Relaxed structures from a DFT study of OH adsorbed on Pt(111)

They can include metastable forms and reference structures, such as a clean host or a free molecule. Learned potentials proposed many of the starting structures, and made any amorphous part.

A slab (HOPt76), relaxed in rev-vdW-DF2 with the first 38 atoms held:
78
Lattice="12.1874 0 0 -6.0937 10.5546 0 0 0 22.5" pbc="T T F"
Pt 0 0 6
Pt 4.811 0.555 6
Pt 9.622 1.111 6
Pt 2.245 1.667 6
Pt 7.056 2.222 6
Pt -0.321 2.777 6
Pt 4.49 3.333 6
Pt 9.301 3.889 6
Pt 1.924 4.444 6
Pt 6.735 5 6
Pt -0.641 5.555 6
Pt 4.169 6.111 6
Pt -3.207 6.666 6
Pt 1.604 7.222 6
Pt 6.414 7.777 6
Pt -0.962 8.333 6
Pt 3.849 8.888 6
Pt -3.528 9.444 6
Pt 1.283 9.999 6
Pt 3.207 0.37 8.283
Pt 8.018 0.926 8.283
Pt 0.641 1.481 8.283
Pt 5.452 2.037 8.283
Pt 10.263 2.592 8.283
Pt 2.886 3.148 8.283
Pt 7.697 3.703 8.283
Pt 0.321 4.259 8.283
Pt 5.132 4.814 8.283
Pt -2.245 5.37 8.283
Pt 2.566 5.925 8.283
Pt 7.377 6.481 8.283
Pt 0 7.036 8.283
Pt 4.811 7.592 8.283
Pt -2.566 8.147 8.283
Pt 2.245 8.703 8.283
Pt -5.132 9.258 8.283
Pt -0.321 9.814 8.283
Pt 4.49 10.369 8.283
Pt 1.607 0.203 10.542
Pt 6.418 0.753 10.54
Pt 11.231 1.308 10.548
Pt 3.845 1.873 10.539
Pt 8.669 2.415 10.548
Pt 6.105 3.53 10.544
Pt -1.275 4.086 10.542
Pt 3.542 4.636 10.535
Pt 0.983 5.752 10.528
Pt 5.803 6.3 10.54
Pt -1.604 6.875 10.529
Pt 3.226 7.408 10.538
Pt -4.164 7.972 10.537
Pt 0.642 8.527 10.54
Pt 5.463 9.081 10.541
Pt -1.926 9.652 10.539
Pt 2.886 10.172 10.513
Pt 1.25 2.973 10.611
Pt 8.375 5.161 10.612
Pt 0.02 0.035 12.831
Pt 4.824 0.606 12.837
Pt 9.607 1.06 12.766
Pt 7.073 2.259 12.832
Pt 4.524 3.377 12.844
Pt 1.994 4.52 12.843
Pt -0.588 5.679 12.778
Pt 4.211 6.154 12.837
Pt -3.19 6.766 12.847
Pt 1.643 7.277 12.833
Pt 6.439 7.822 12.846
Pt -0.943 8.407 12.838
Pt 3.875 8.908 12.835
Pt -3.514 9.5 12.842
Pt 1.288 10.037 12.835
Pt 2.29 1.705 12.85
Pt -0.234 2.866 12.894
Pt 9.313 4.006 12.895
Pt 6.742 5.053 12.856
O -1.599 3.336 14.485
H 10.224 2.496 14.838

A slab (HOPt76), relaxed in rev-vdW-DF2 with the first 38 atoms held:
78
Lattice="12.1874 0 0 -6.0937 10.5546 0 0 0 22.5" pbc="T T F"
Pt 0 0 6
Pt 4.811 0.555 6
Pt 9.622 1.111 6
Pt 2.245 1.667 6
Pt 7.056 2.222 6
Pt -0.321 2.777 6
Pt 4.49 3.333 6
Pt 9.301 3.889 6
Pt 1.924 4.444 6
Pt 6.735 5 6
Pt -0.641 5.555 6
Pt 4.169 6.111 6
Pt -3.207 6.666 6
Pt 1.604 7.222 6
Pt 6.414 7.777 6
Pt -0.962 8.333 6
Pt 3.849 8.888 6
Pt -3.528 9.444 6
Pt 1.283 9.999 6
Pt 3.207 0.37 8.283
Pt 8.018 0.926 8.283
Pt 0.641 1.481 8.283
Pt 5.452 2.037 8.283
Pt 10.263 2.592 8.283
Pt 2.886 3.148 8.283
Pt 7.697 3.703 8.283
Pt 0.321 4.259 8.283
Pt 5.132 4.814 8.283
Pt -2.245 5.37 8.283
Pt 2.566 5.925 8.283
Pt 7.377 6.481 8.283
Pt 0 7.036 8.283
Pt 4.811 7.592 8.283
Pt -2.566 8.147 8.283
Pt 2.245 8.703 8.283
Pt -5.132 9.258 8.283
Pt -0.321 9.814 8.283
Pt 4.49 10.369 8.283
Pt 1.607 0.191 10.536
Pt 6.407 0.736 10.535
Pt 11.222 1.288 10.535
Pt 3.842 1.859 10.537
Pt 8.657 2.393 10.537
Pt 1.276 2.963 10.537
Pt 6.093 3.517 10.539
Pt 3.534 4.636 10.537
Pt 8.346 5.174 10.536
Pt 5.79 6.296 10.535
Pt -4.157 7.966 10.537
Pt 5.464 9.067 10.534
Pt 2.892 10.171 10.537
Pt -1.28 4.074 10.576
Pt 0.96 5.745 10.552
Pt -1.591 6.848 10.551
Pt 3.211 7.402 10.574
Pt 0.641 8.506 10.551
Pt -1.92 9.625 10.575
Pt 0.009 0.001 12.841
Pt 4.797 0.63 12.848
Pt 9.624 1.103 12.841
Pt 2.248 1.681 12.849
Pt 7.051 2.228 12.838
Pt -0.313 2.712 12.845
Pt 4.498 3.346 12.844
Pt 9.255 3.846 12.844
Pt 1.947 4.429 12.805
Pt 6.741 4.997 12.84
Pt -0.701 5.402 12.83
Pt 4.249 6.096 12.848
Pt -3.224 6.662 12.804
Pt 1.779 7.243 12.824
Pt 6.435 7.785 12.845
Pt -1.057 8.471 12.826
Pt 3.916 8.92 12.847
Pt -3.578 9.484 12.849
Pt 1.294 10.028 12.802
O 0.001 7.035 14.113
H -0.008 7.029 15.09

A slab (HOPt76), relaxed in rev-vdW-DF2 with the first 38 atoms held:
78
Lattice="12.1874 0 0 -6.0937 10.5546 0 0 0 22.5" pbc="T T F"
Pt 0 0 6
Pt 4.811 0.555 6
Pt 9.622 1.111 6
Pt 2.245 1.667 6
Pt 7.056 2.222 6
Pt -0.321 2.777 6
Pt 4.49 3.333 6
Pt 9.301 3.889 6
Pt 1.924 4.444 6
Pt 6.735 5 6
Pt -0.641 5.555 6
Pt 4.169 6.111 6
Pt -3.207 6.666 6
Pt 1.604 7.222 6
Pt 6.414 7.777 6
Pt -0.962 8.333 6
Pt 3.849 8.888 6
Pt -3.528 9.444 6
Pt 1.283 9.999 6
Pt 3.207 0.37 8.283
Pt 8.018 0.926 8.283
Pt 0.641 1.481 8.283
Pt 5.452 2.037 8.283
Pt 10.263 2.592 8.283
Pt 2.886 3.148 8.283
Pt 7.697 3.703 8.283
Pt 0.321 4.259 8.283
Pt 5.132 4.814 8.283
Pt -2.245 5.37 8.283
Pt 2.566 5.925 8.283
Pt 7.377 6.481 8.283
Pt 0 7.036 8.283
Pt 4.811 7.592 8.283
Pt -2.566 8.147 8.283
Pt 2.245 8.703 8.283
Pt -5.132 9.258 8.283
Pt -0.321 9.814 8.283
Pt 4.49 10.369 8.283
Pt 1.6 0.205 10.539
Pt 6.424 0.748 10.545
Pt 3.859 1.863 10.542
Pt 8.668 2.42 10.542
Pt 1.294 2.967 10.536
Pt -1.263 4.083 10.529
Pt 3.555 4.632 10.539
Pt 8.336 5.206 10.53
Pt 0.978 5.74 10.538
Pt 5.779 6.303 10.538
Pt -1.603 6.857 10.54
Pt 3.217 7.411 10.539
Pt -4.171 7.982 10.539
Pt 0.642 8.506 10.517
Pt 5.456 9.089 10.54
Pt -1.922 9.639 10.539
Pt 2.892 10.195 10.545
Pt 11.193 1.305 10.611
Pt 6.129 3.494 10.612
Pt 0.042 0.034 12.849
Pt 4.824 0.587 12.824
Pt 2.277 1.707 12.843
Pt -0.253 2.849 12.846
Pt 9.354 4.008 12.783
Pt 1.965 4.483 12.837
Pt -0.604 5.605 12.834
Pt 4.193 6.149 12.845
Pt -3.191 6.734 12.839
Pt 1.63 7.234 12.835
Pt 6.428 7.829 12.841
Pt -0.961 8.364 12.835
Pt 3.868 8.917 12.823
Pt -3.519 9.49 12.836
Pt 1.266 9.944 12.764
Pt 9.705 1.193 12.889
Pt 7.066 2.333 12.889
Pt 4.497 3.381 12.854
Pt 6.752 5.095 12.851
O 8.292 1.551 14.472
H 8.631 2.333 14.959

A slab (HOPt76), relaxed in rev-vdW-DF2 with the first 38 atoms held:
78
Lattice="12.1874 0 0 -6.0937 10.5546 0 0 0 22.5" pbc="T T F"
Pt 0 0 6
Pt 4.811 0.555 6
Pt 9.622 1.111 6
Pt 2.245 1.667 6
Pt 7.056 2.222 6
Pt -0.321 2.777 6
Pt 4.49 3.333 6
Pt 9.301 3.889 6
Pt 1.924 4.444 6
Pt 6.735 5 6
Pt -0.641 5.555 6
Pt 4.169 6.111 6
Pt -3.207 6.666 6
Pt 1.604 7.222 6
Pt 6.414 7.777 6
Pt -0.962 8.333 6
Pt 3.849 8.888 6
Pt -3.528 9.444 6
Pt 1.283 9.999 6
Pt 3.207 0.37 8.283
Pt 8.018 0.926 8.283
Pt 0.641 1.481 8.283
Pt 5.452 2.037 8.283
Pt 10.263 2.592 8.283
Pt 2.886 3.148 8.283
Pt 7.697 3.703 8.283
Pt 0.321 4.259 8.283
Pt 5.132 4.814 8.283
Pt -2.245 5.37 8.283
Pt 2.566 5.925 8.283
Pt 7.377 6.481 8.283
Pt 0 7.036 8.283
Pt 4.811 7.592 8.283
Pt -2.566 8.147 8.283
Pt 2.245 8.703 8.283
Pt -5.132 9.258 8.283
Pt -0.321 9.814 8.283
Pt 4.49 10.369 8.283
Pt 1.611 0.187 10.541
Pt 11.232 1.294 10.535
Pt 3.855 1.855 10.535
Pt 8.664 2.408 10.541
Pt 1.288 2.963 10.54
Pt 6.096 3.519 10.534
Pt -1.28 4.071 10.542
Pt 3.531 4.632 10.541
Pt 8.343 5.185 10.541
Pt 0.964 5.74 10.535
Pt 5.777 6.298 10.541
Pt -1.598 6.849 10.534
Pt 3.212 7.409 10.539
Pt -4.164 7.963 10.541
Pt 5.46 9.077 10.535
Pt -1.918 9.63 10.539
Pt 6.428 0.731 10.58
Pt 0.651 8.529 10.565
Pt 2.879 10.184 10.578
Pt 0.018 0.016 12.835
Pt 4.798 0.582 12.825
Pt 9.658 1.148 12.825
Pt 2.254 1.686 12.836
Pt 7.065 2.273 12.828
Pt -0.302 2.793 12.835
Pt 4.501 3.352 12.835
Pt 9.316 3.91 12.839
Pt 1.936 4.453 12.836
Pt 6.747 5.021 12.835
Pt -0.631 5.568 12.834
Pt 4.183 6.124 12.835
Pt -3.202 6.682 12.834
Pt 1.617 7.212 12.816
Pt 6.43 7.79 12.836
Pt -0.967 8.332 12.815
Pt 3.887 8.892 12.823
Pt -3.519 9.459 12.835
Pt 1.302 10.037 12.934
O 1.273 9.935 14.91
H 7.798 0.193 15.242
